Relaxed structures from a DFT study of As on Si's site in SiO2 (P3221)

They can include metastable forms and reference structures, such as a clean host or a free molecule. Learned potentials proposed many of the starting structures, and made any amorphous part.

A periodic cell (AsO96Si47, charge -1), relaxed in HSE06:
144
Lattice="-12.2981 4.2602 0 -2.4596 -12.7805 0 7.3788 4.2602 10.8321" pbc="T T T"
Si -6.068 -10.581 0.05
Si -6.091 -1.996 0.027
Si -8.476 -6.346 0.103
O -2.153 -6.121 0.474
O -11.705 -6.865 0.617
O -6.959 -6.064 0.585
O -7.119 2.551 0.627
O -4.632 -1.76 0.658
O -9.533 -1.747 0.655
O -11.98 2.529 0.652
O -4.653 -10.411 0.755
O -12.007 -2.461 1.127
O -2.148 -2.463 1.12
O -9.534 1.724 1.138
O -4.689 1.69 1.132
O -2.013 -10.965 1.242
O -4.546 -6.796 1.157
O -7.091 -2.503 1.188
O -9.24 -6.838 1.429
Si -1.19 -6.493 1.716
Si -3.495 -10.774 1.817
Si -6 -6.535 1.798
Si -8.553 -2.264 1.825
Si -3.584 -2.222 1.793
Si -10.963 2.039 1.802
Si -6.119 2.02 1.779
Si -10.802 -6.8 1.888
O -6.692 0.667 2.432
O -6.515 -7.889 2.499
O -1.679 -7.822 2.47
O -9.102 -3.632 2.458
O -4.081 -3.593 2.468
O 0.793 -3.584 2.465
O -1.504 0.627 2.543
O -10.975 -5.458 2.801
O -1.174 -5.283 2.787
O -5.938 -5.378 2.923
O -3.473 -1.085 2.926
O 1.472 -1.094 2.94
O -5.951 3.124 2.939
O -8.665 4.727 2.858
O -3.533 -9.614 2.958
O -8.481 -1.147 2.983
Si -10.093 -4.337 3.524
Si -0.199 -4.25 3.542
Si -7.481 -8.536 3.618
Si -2.598 -8.492 3.613
Si -5.027 -4.237 3.6
Si -7.561 0.009 3.613
Si -2.524 0.017 3.62
Si -9.905 4.22 3.734
O -11.129 -3.264 4.144
O -5.979 -3.114 4.25
O 1.437 1.152 4.246
O -8.422 -7.417 4.277
O -3.531 -7.375 4.31
O -1.097 -3.125 4.256
O -8.511 1.11 4.302
O -3.495 1.133 4.255
O 0.68 -4.999 4.664
O -9.177 -4.95 4.708
O -6.562 -0.602 4.723
O -1.659 -9.136 4.76
O -4.092 -4.858 4.756
O -1.671 -0.642 4.822
O -4.131 3.594 4.8
O -9.232 3.538 5.028
Si 1.202 -6.386 5.284
Si -8.571 -6.272 5.392
Si -3.619 -6.233 5.444
Si -6.071 -1.981 5.398
Si -1.163 -2.034 5.443
Si -3.637 2.205 5.447
Si 1.308 2.261 5.405
Si -8.606 2.154 5.529
O -9.577 -1.983 5.771
O -7.134 -5.949 6.041
O -2.175 -6.009 6.12
O 0.286 -1.815 6.101
O -4.629 -1.75 6.072
O -7.147 2.397 6.147
O 2.742 2.506 6.094
O -2.215 2.423 6.167
O 0.279 -6.792 6.545
O -7.12 -2.442 6.525
O 0.281 1.744 6.539
O -4.669 -6.668 6.581
O -2.182 -2.544 6.579
O -4.679 1.671 6.558
O -7.097 5.987 6.559
O 2.702 -2.667 6.66
Si -8.623 -2.198 7.052
Si -1.152 -6.552 7.242
Si -6.128 -6.416 7.217
Si -3.63 -2.27 7.232
Si 3.768 2.011 7.232
Si 1.272 -2.292 7.288
Si -6.096 1.935 7.282
Si -1.14 1.945 7.266
O -4.146 4.959 7.847
O -1.668 -7.947 7.859
O 3.242 -7.777 7.865
O 3.536 -5.114 7.909
O -4.156 -3.636 7.877
O 3.251 0.658 7.93
O 0.698 -3.626 7.961
O -6.594 0.605 8.03
O -1.568 0.558 7.968
O -1.047 -5.486 8.446
O -6.109 -5.284 8.354
O -3.51 -1.14 8.374
O 1.38 -1.11 8.38
O -5.961 3.136 8.35
O -1.052 3.076 8.411
O 3.891 3.16 8.35
Si 4.442 -4.221 8.912
Si 2.354 -8.477 9.006
Si -5.152 -4.166 9.05
Si -0.136 4.238 9.037
Si -5.037 4.275 8.999
Si -0.165 -4.321 9.119
Si -2.556 -0.065 9.087
Si 2.288 0.031 9.06
O 3.608 -2.92 9.44
O -6.061 -2.973 9.606
O 1.379 -7.402 9.689
O -3.482 1.101 9.699
O 1.329 1.17 9.674
O -5.969 5.387 9.69
O -1.072 5.38 9.657
O -1.132 -3.232 9.798
O -4.237 -4.95 10.121
O -4.073 3.627 10.119
O 5.763 3.651 10.132
O 4.81 -5.086 10.16
O 0.82 -4.919 10.248
O 0.786 3.653 10.224
O -1.704 -0.739 10.282
O 3.182 -0.541 10.277
Si 3.717 -1.991 10.75
As -5.883 -1.64 10.825
Si -3.592 2.259 10.813
Si 6.26 2.284 10.81
Si -1.185 6.518 10.796

A periodic cell (AsO96Si47, net moment 1 μB), relaxed in HSE06:
144
Lattice="-12.2981 4.2602 0 -2.4596 -12.7805 0 7.3788 4.2602 10.8321" pbc="T T T"
Si -6.026 -10.493 0.003
As -13.595 -6.488 0.016
Si -8.546 -6.282 0.027
Si -1.143 -1.982 0.012
O -12.014 -6.075 0.59
O -2.186 -6.034 0.634
O -7.075 2.548 0.632
O -4.565 -10.264 0.655
O -7.108 -6.028 0.7
O -9.576 -1.802 0.652
O -4.642 -1.756 0.658
O -12 2.54 0.68
O -12.041 -2.552 1.148
O -7.101 -2.512 1.138
O -9.53 1.815 1.148
O -4.605 1.811 1.144
O -9.573 -6.784 1.166
O -4.642 -6.774 1.154
O -2.171 -2.454 1.157
O -2.113 -10.74 1.646
Si -11.031 -6.536 1.801
Si -6.078 -6.529 1.834
Si -1.191 -6.543 1.798
Si -8.546 -2.271 1.8
Si -3.626 -2.249 1.809
Si -10.98 2.009 1.814
Si -6.07 2.026 1.783
Si -3.698 -10.66 1.961
O -4.115 -3.646 2.442
O -11.476 0.598 2.408
O -6.592 0.636 2.408
O -11.557 -7.897 2.471
O -6.588 -7.905 2.492
O -1.749 -7.896 2.463
O -9.053 -3.646 2.462
O -1.775 0.704 2.492
O -10.957 -5.387 2.929
O -1.079 -5.399 2.933
O -8.442 -1.14 2.945
O -5.972 -5.413 2.99
O 1.382 -1.167 3.007
O -3.564 -1.144 2.984
O -6.005 3.117 2.967
O -3.79 -9.521 3.099
Si -7.535 -8.535 3.636
Si -2.674 -8.483 3.647
Si -10.008 -4.27 3.599
Si -0.129 -4.267 3.565
Si -5.052 -4.249 3.61
Si -7.5 0 3.583
Si -2.653 0.005 3.644
Si -9.988 4.24 3.654
O -6.004 -3.1 4.208
O -1.039 -3.091 4.179
O -8.444 1.121 4.248
O -8.484 -7.402 4.271
O -3.505 -7.28 4.296
O -10.935 -3.129 4.251
O -3.607 1.095 4.34
O 1.38 1.089 4.346
O 0.778 -4.888 4.744
O -6.545 -0.608 4.734
O -1.646 -0.605 4.742
O -1.726 -9.177 4.751
O -9.084 -4.907 4.756
O -4.137 -4.816 4.81
O -9.011 3.615 4.775
O -4.169 3.613 4.809
Si -8.558 -6.273 5.419
Si 1.288 -6.264 5.403
Si -6.061 -2 5.385
Si -1.102 -1.988 5.352
Si -8.514 2.227 5.418
Si 1.283 2.261 5.445
Si -3.61 -6.189 5.464
Si -3.637 2.246 5.469
O 0.349 -1.754 6.004
O -7.103 -6.035 6.064
O -2.17 -5.945 6.133
O -9.564 -1.753 6.059
O -4.611 -1.815 6.06
O -7.064 2.436 6.08
O -2.171 2.492 6.083
O 2.735 2.544 6.087
O -7.103 -2.494 6.507
O -2.097 -2.499 6.502
O -4.632 -6.755 6.574
O 0.28 -6.758 6.56
O 2.773 -2.521 6.577
O 0.29 1.788 6.623
O -7.104 6.03 6.582
O -4.608 1.767 6.662
Si -6.087 -6.527 7.215
Si -1.152 -6.506 7.247
Si -8.536 -2.263 7.19
Si -3.547 -2.319 7.165
Si 1.312 -2.255 7.197
Si 3.745 2.025 7.233
Si -6.078 1.986 7.272
Si -1.171 2.014 7.254
O -3.931 -3.787 7.728
O -9.048 -3.646 7.838
O 0.765 -3.621 7.845
O -1.685 -7.895 7.863
O -6.563 0.606 7.946
O -1.674 0.63 7.898
O 3.232 0.64 7.868
O -4.143 4.885 7.884
O -3.472 -1.219 8.343
O -5.973 -5.388 8.351
O -1.03 -5.431 8.441
O 3.849 -5.425 8.369
O 1.369 -1.129 8.351
O -6.047 3.144 8.393
O -1.115 3.147 8.402
O 3.84 3.133 8.403
Si -4.957 -4.258 8.881
Si 2.335 -8.51 9.021
Si -0.112 -4.255 9.04
Si -2.607 -0.047 9.025
Si 2.299 0.002 9.017
Si -5.074 4.25 9.04
Si -0.159 4.279 9.031
Si -7.542 -0.032 9.057
O -5.772 -2.902 9.217
O 1.427 -7.359 9.684
O -1.062 -3.143 9.705
O 3.809 -3.146 9.672
O -3.572 1.065 9.681
O 1.373 1.143 9.669
O -5.976 5.399 9.711
O -1.072 5.444 9.667
O -4.158 -4.832 10.166
O 0.869 -4.847 10.177
O -1.677 -0.649 10.198
O 3.222 -0.642 10.171
O -4.143 3.58 10.171
O 0.772 3.645 10.186
O 5.752 3.655 10.165
O -6.675 -0.655 10.285
Si 3.739 -2.019 10.824
Si -3.644 2.198 10.828
Si 1.29 2.261 10.827
Si -1.152 6.571 10.817

A periodic cell (AsO96Si47, charge +1), relaxed in HSE06:
144
Lattice="-12.2981 4.2602 0 -2.4596 -12.7805 0 7.3788 4.2602 10.8321" pbc="T T T"
As -13.457 -6.271 0
Si -3.622 -6.246 0.009
Si -10.987 -1.996 0.008
Si -1.157 -2.004 0.001
Si -8.535 2.251 0.018
O -4.591 -10.302 0.613
O -11.938 -5.989 0.613
O -2.158 -6.03 0.638
O -4.622 -1.76 0.641
O -11.999 2.507 0.645
O -7.077 -6.021 0.664
O -9.537 -1.752 0.655
O -7.082 2.504 0.655
O -9.534 -6.784 1.147
O -2.15 -11.081 1.224
O -4.617 -6.753 1.168
O -11.999 -2.5 1.16
O -7.078 -2.506 1.153
O -2.163 -2.492 1.16
O -9.545 1.758 1.17
O -4.606 1.782 1.152
Si -3.674 -10.775 1.836
Si -10.945 -6.539 1.846
Si -6.069 -6.517 1.822
Si -1.154 -6.515 1.804
Si -8.525 -2.253 1.806
Si -3.621 -2.26 1.801
Si -11.004 1.993 1.808
Si -6.063 2.005 1.805
O -11.567 -7.888 2.425
O -1.665 -7.914 2.429
O -4.134 -3.641 2.448
O 0.767 -3.643 2.448
O -6.577 -7.903 2.461
O -9.05 -3.633 2.451
O -6.572 0.623 2.451
O -1.688 0.622 2.466
O -3.54 -9.64 2.95
O -10.912 -5.394 2.959
O -5.998 -5.401 2.981
O -1.092 -5.409 2.972
O -8.442 -1.139 2.968
O -3.554 -1.142 2.965
O 1.363 -1.144 2.966
O -5.995 3.124 2.962
Si -7.52 -8.522 3.614
Si -2.594 -8.506 3.609
Si -5.061 -4.257 3.614
Si -0.156 -4.266 3.616
Si -9.973 -4.248 3.617
Si -7.509 0.003 3.609
Si -2.627 -0.013 3.628
Si -10.006 4.251 3.619
O -8.465 -7.379 4.242
O -3.524 -7.364 4.242
O -10.917 -3.122 4.263
O -5.995 -3.116 4.258
O -1.09 -3.13 4.268
O -8.447 1.142 4.252
O -3.55 1.139 4.262
O 1.366 1.135 4.261
O -1.672 -9.149 4.759
O -9.049 -4.885 4.77
O -4.129 -4.873 4.779
O 0.787 -4.885 4.768
O -6.581 -0.615 4.777
O -1.681 -0.629 4.773
O -9.04 3.641 4.75
O -4.139 3.636 4.782
Si -8.536 -6.269 5.411
Si -3.607 -6.255 5.413
Si 1.302 -6.26 5.421
Si -6.067 -1.998 5.415
Si -1.149 -2.004 5.419
Si -8.526 2.262 5.407
Si -3.618 2.257 5.425
Si 1.301 2.257 5.422
O -7.081 -6.033 6.057
O -2.16 -6.015 6.07
O -9.542 -1.754 6.075
O -4.616 -1.764 6.074
O 0.309 -1.754 6.05
O -7.075 2.506 6.061
O -2.162 2.495 6.064
O 2.76 2.495 6.055
O -4.617 -6.772 6.561
O 0.299 -6.761 6.577
O -7.073 -2.494 6.578
O -2.146 -2.486 6.594
O 2.768 -2.488 6.571
O -4.62 1.754 6.586
O 0.296 1.771 6.583
O -7.081 6.012 6.566
Si -6.072 -6.544 7.2
Si -1.153 -6.518 7.226
Si -8.533 -2.277 7.212
Si 1.31 -2.25 7.213
Si -3.6 -2.242 7.226
Si -6.072 2.015 7.219
Si -1.158 2.01 7.229
Si 3.764 1.993 7.214
O -1.675 -7.894 7.871
O -9.043 -3.652 7.864
O -4.113 -3.623 7.89
O 0.795 -3.636 7.851
O -6.602 0.629 7.868
O -1.672 0.628 7.877
O 3.243 0.614 7.857
O -4.132 4.871 7.866
O -5.986 -5.414 8.363
O -1.074 -5.397 8.384
O 3.858 -5.438 8.407
O -3.551 -1.134 8.399
O 1.376 -1.141 8.381
O -6.004 3.117 8.39
O -1.093 3.133 8.384
O 3.842 3.108 8.377
Si 2.314 -8.535 9.02
Si -5.028 -4.312 9
Si -0.129 -4.259 9.014
Si -7.575 0.031 8.986
Si -2.6 0.006 9.036
Si 2.309 0.005 9.02
Si -5.065 4.258 9.031
Si -0.151 4.267 9.029
O -6.061 -3.15 9.614
O 1.382 -7.39 9.661
O -1.062 -3.125 9.673
O 3.814 -3.124 9.685
O -3.542 1.133 9.69
O 1.377 1.147 9.663
O -5.997 5.4 9.673
O -1.082 5.421 9.669
O -4.159 -4.871 10.223
O 0.82 -4.88 10.164
O -6.599 -0.558 10.213
O -1.677 -0.632 10.195
O 3.244 -0.617 10.181
O -4.13 3.639 10.189
O 0.775 3.644 10.192
O 5.715 3.641 10.183
Si 1.308 -6.266 10.81
Si -1.135 -2.006 10.827
Si 1.302 2.261 10.827

A periodic cell (AsO96Si47, net moment 1 μB), relaxed in HSE06:
144
Lattice="-12.2981 4.2602 0 -2.4596 -12.7805 0 7.3788 4.2602 10.8321" pbc="T T T"
Si -6.063 -10.57 0.017
Si -6.095 -1.99 0.008
Si -8.467 -6.322 0.06
O -11.7 -6.557 0.527
O -2.157 -6.082 0.515
O -6.977 -6.044 0.604
O -4.637 -1.755 0.645
O -11.994 2.517 0.65
O -7.106 2.528 0.636
O -4.604 -10.395 0.667
O -9.539 -1.753 0.66
O -12.014 -2.483 1.132
O -2.164 -2.479 1.128
O -9.544 1.727 1.149
O -4.647 1.736 1.148
O -2.043 -11.046 1.242
O -4.56 -6.783 1.163
O -7.089 -2.516 1.165
O -9.305 -6.837 1.343
Si -1.188 -6.5 1.737
Si -3.553 -10.795 1.817
Si -6.015 -6.532 1.807
Si -8.54 -2.268 1.817
Si -3.608 -2.237 1.79
Si -10.987 2.007 1.802
Si -6.096 2.014 1.788
Si -10.823 -6.708 1.868
O -1.677 -7.866 2.434
O 0.771 -3.625 2.445
O -6.64 0.648 2.439
O -6.537 -7.9 2.477
O -9.082 -3.641 2.454
O -4.115 -3.608 2.457
O -1.568 0.611 2.509
O -11.299 -8.025 2.648
O -3.528 -9.634 2.936
O -10.952 -5.442 2.859
O -5.959 -5.396 2.95
O -1.163 -5.336 2.853
O -3.507 -1.108 2.936
O -5.976 3.128 2.946
O -8.457 -1.154 2.976
O 1.418 -1.137 2.958
Si -7.496 -8.531 3.612
Si -2.594 -8.505 3.598
Si -10.05 -4.306 3.559
Si -0.195 -4.263 3.564
Si -5.042 -4.248 3.608
Si -7.534 -0.001 3.61
Si -2.563 -0.002 3.621
Si -9.947 4.213 3.683
O -11.061 -3.217 4.179
O -3.509 1.137 4.248
O 1.411 1.134 4.242
O -8.439 -7.398 4.255
O -3.525 -7.381 4.276
O -5.992 -3.129 4.268
O -1.098 -3.127 4.256
O -8.485 1.11 4.283
O -1.658 -9.151 4.741
O 0.707 -4.963 4.698
O -9.135 -4.926 4.736
O -6.561 -0.613 4.743
O -4.097 -4.869 4.758
O -1.678 -0.642 4.807
O -4.137 3.608 4.79
O -9.141 3.573 4.918
Si 1.233 -6.344 5.326
Si -8.556 -6.273 5.399
Si -3.609 -6.249 5.424
Si -6.069 -1.992 5.411
Si -1.155 -2.028 5.434
Si -3.624 2.224 5.432
Si 1.308 2.252 5.401
Si -8.567 2.186 5.481
O -9.563 -1.898 5.862
O -7.113 -5.981 6.047
O -2.165 -6.021 6.095
O -4.621 -1.767 6.076
O 0.301 -1.798 6.077
O -7.109 2.422 6.11
O -2.188 2.451 6.12
O 2.754 2.491 6.064
O 0.291 -6.789 6.557
O -4.647 -6.711 6.565
O 2.738 -2.603 6.632
O -2.162 -2.528 6.589
O -7.103 -2.448 6.561
O -4.644 1.695 6.566
O 0.29 1.757 6.551
O -7.088 5.987 6.559
Si -8.6 -2.226 7.109
Si -6.102 -6.47 7.206
Si -1.149 -6.544 7.234
Si -3.613 -2.262 7.233
Si 3.766 1.994 7.216
Si 1.291 -2.278 7.259
Si -6.074 1.961 7.254
Si -1.143 1.975 7.25
O -1.669 -7.93 7.865
O 3.24 -7.828 7.864
O -4.138 -3.626 7.901
O 0.744 -3.636 7.913
O -1.601 0.591 7.94
O 3.245 0.633 7.895
O -4.136 4.922 7.85
O -6.58 0.608 7.977
O 3.615 -5.221 8.102
O -1.053 -5.455 8.419
O -6.053 -5.342 8.359
O -3.523 -1.135 8.382
O 1.375 -1.122 8.381
O -5.972 3.125 8.361
O -1.073 3.107 8.397
O 3.869 3.132 8.351
Si 4.522 -4.186 8.927
Si 2.331 -8.508 9.006
Si -5.114 -4.223 9.036
Si 2.285 0.031 9.041
Si -5.043 4.265 9.008
Si -0.151 4.26 9.034
Si -0.14 -4.305 9.075
Si -2.564 -0.042 9.07
O 3.654 -2.95 9.494
O -6.098 -3.045 9.598
O 1.337 1.183 9.647
O -1.083 5.42 9.645
O 1.366 -7.414 9.679
O -3.507 1.097 9.707
O -5.978 5.385 9.681
O -1.092 -3.198 9.751
O -4.09 3.625 10.14
O 5.742 3.64 10.144
O -4.226 -4.897 10.198
O 0.836 -4.913 10.208
O 0.759 3.661 10.224
O 5.048 -4.932 10.254
O -1.687 -0.71 10.251
O 3.183 -0.541 10.257
Si 3.722 -1.967 10.778
As -5.977 -1.813 10.824
Si -3.599 2.256 10.824
Si 6.24 2.266 10.816
Si -1.181 6.521 10.82

A periodic cell (AsO96Si47, charge -1), relaxed in HSE06:
144
Lattice="-12.2981 4.2602 0 -2.4596 -12.7805 0 7.3788 4.2602 10.8321" pbc="T T T"
Si -5.999 -10.478 0.029
As -13.702 -6.684 0.018
Si -8.565 -6.293 0.044
Si -1.136 -1.986 0.009
O -12.072 -6.171 0.58
O -2.193 -6.028 0.617
O -9.583 -1.817 0.646
O -7.065 2.565 0.621
O -4.561 -10.229 0.692
O -7.12 -6.04 0.712
O -4.648 -1.754 0.67
O -12.001 2.521 0.689
O -4.65 -6.782 1.136
O -12.051 -2.56 1.128
O -7.107 -2.523 1.129
O -2.172 -2.454 1.148
O -9.513 1.849 1.128
O -4.605 1.812 1.144
O -9.591 -6.78 1.18
O -2.112 -10.566 1.808
Si -11.084 -6.549 1.773
Si -6.077 -6.54 1.832
Si -1.201 -6.541 1.781
Si -8.552 -2.284 1.793
Si -3.618 -2.244 1.812
Si -10.958 2.015 1.808
Si -6.071 2.032 1.775
Si -3.674 -10.588 2.016
O -4.102 -3.646 2.437
O -11.419 0.586 2.397
O -6.603 0.642 2.394
O -11.517 -7.914 2.519
O -6.593 -7.906 2.507
O -1.778 -7.86 2.474
O -9.06 -3.655 2.457
O -1.793 0.755 2.497
O -10.987 -5.386 2.902
O -1.065 -5.373 2.891
O -8.435 -1.15 2.934
O -5.953 -5.42 2.984
O 1.398 -1.178 3.015
O -3.544 -1.14 2.984
O -6.005 3.112 2.97
O -3.916 -9.45 3.157
Si -0.105 -4.261 3.535
Si -7.537 -8.543 3.647
Si -2.703 -8.488 3.636
Si -10.033 -4.289 3.577
Si -5.039 -4.252 3.603
Si -7.492 -0.012 3.574
Si -2.639 0.024 3.637
Si -9.969 4.224 3.672
O -1.003 -3.065 4.125
O -10.952 -3.139 4.233
O -5.999 -3.103 4.184
O -8.485 -7.417 4.293
O -3.474 -7.255 4.315
O -8.444 1.092 4.255
O 1.398 1.049 4.395
O -3.616 1.073 4.367
O -1.743 -9.199 4.726
O -9.104 -4.921 4.736
O 0.767 -4.897 4.733
O -6.522 -0.618 4.713
O -1.612 -0.587 4.719
O -4.126 -4.803 4.81
O -9 3.581 4.796
O -4.181 3.597 4.823
Si -1.08 -1.979 5.315
Si -8.562 -6.27 5.421
Si 1.28 -6.275 5.386
Si -6.054 -2.014 5.374
Si -8.508 2.192 5.432
Si 1.284 2.262 5.439
Si -3.6 -6.172 5.476
Si -3.636 2.235 5.482
O -9.571 -1.768 6.032
O 0.368 -1.766 5.985
O -7.109 -6.02 6.063
O -4.611 -1.848 6.059
O -7.058 2.382 6.095
O -2.17 2.485 6.093
O 2.733 2.57 6.084
O -2.163 -5.927 6.154
O -2.085 -2.504 6.438
O -7.125 -2.512 6.46
O 0.279 -6.763 6.552
O -4.636 -6.748 6.566
O 2.774 -2.554 6.587
O 0.302 1.81 6.636
O -7.109 6.05 6.593
O -4.596 1.757 6.685
Si -3.524 -2.36 7.145
Si -6.083 -6.495 7.219
Si -8.539 -2.262 7.171
Si 1.312 -2.264 7.192
Si 3.738 2.05 7.234
Si -1.144 -6.505 7.254
Si -6.07 1.953 7.298
Si -1.162 2.021 7.262
O -3.821 -3.865 7.66
O -9.054 -3.642 7.827
O -1.677 -7.899 7.861
O 0.75 -3.616 7.855
O -1.638 0.636 7.917
O 3.229 0.661 7.866
O -4.143 4.912 7.886
O -6.528 0.585 7.994
O -5.949 -5.351 8.333
O 3.836 -5.404 8.318
O -3.398 -1.241 8.298
O 1.368 -1.12 8.327
O -6.044 3.151 8.38
O -1.118 3.159 8.405
O 3.827 3.157 8.406
O -1.005 -5.45 8.462
Si -4.915 -4.192 8.823
Si 2.342 -8.497 9.023
Si -2.588 -0.066 9.017
Si 2.302 0 9.006
Si -5.067 4.25 9.03
Si -0.154 4.284 9.032
Si -0.109 -4.258 9.059
O -5.616 -2.803 9.073
Si -7.516 -0.088 9.093
O 1.454 -7.343 9.703
O -1.068 -3.153 9.72
O 3.821 -3.17 9.66
O -3.564 1.045 9.665
O 1.38 1.136 9.674
O -5.973 5.384 9.719
O -1.057 5.449 9.667
O -4.133 -4.815 10.119
O 3.22 -0.664 10.149
O -4.131 3.562 10.147
O 0.879 -4.837 10.193
O -1.667 -0.653 10.205
O 0.777 3.638 10.183
O 5.753 3.638 10.15
O -6.727 -0.756 10.307
Si 3.739 -2.044 10.803
Si -3.648 2.176 10.811
Si 1.291 2.256 10.828
Si -1.142 6.608 10.79
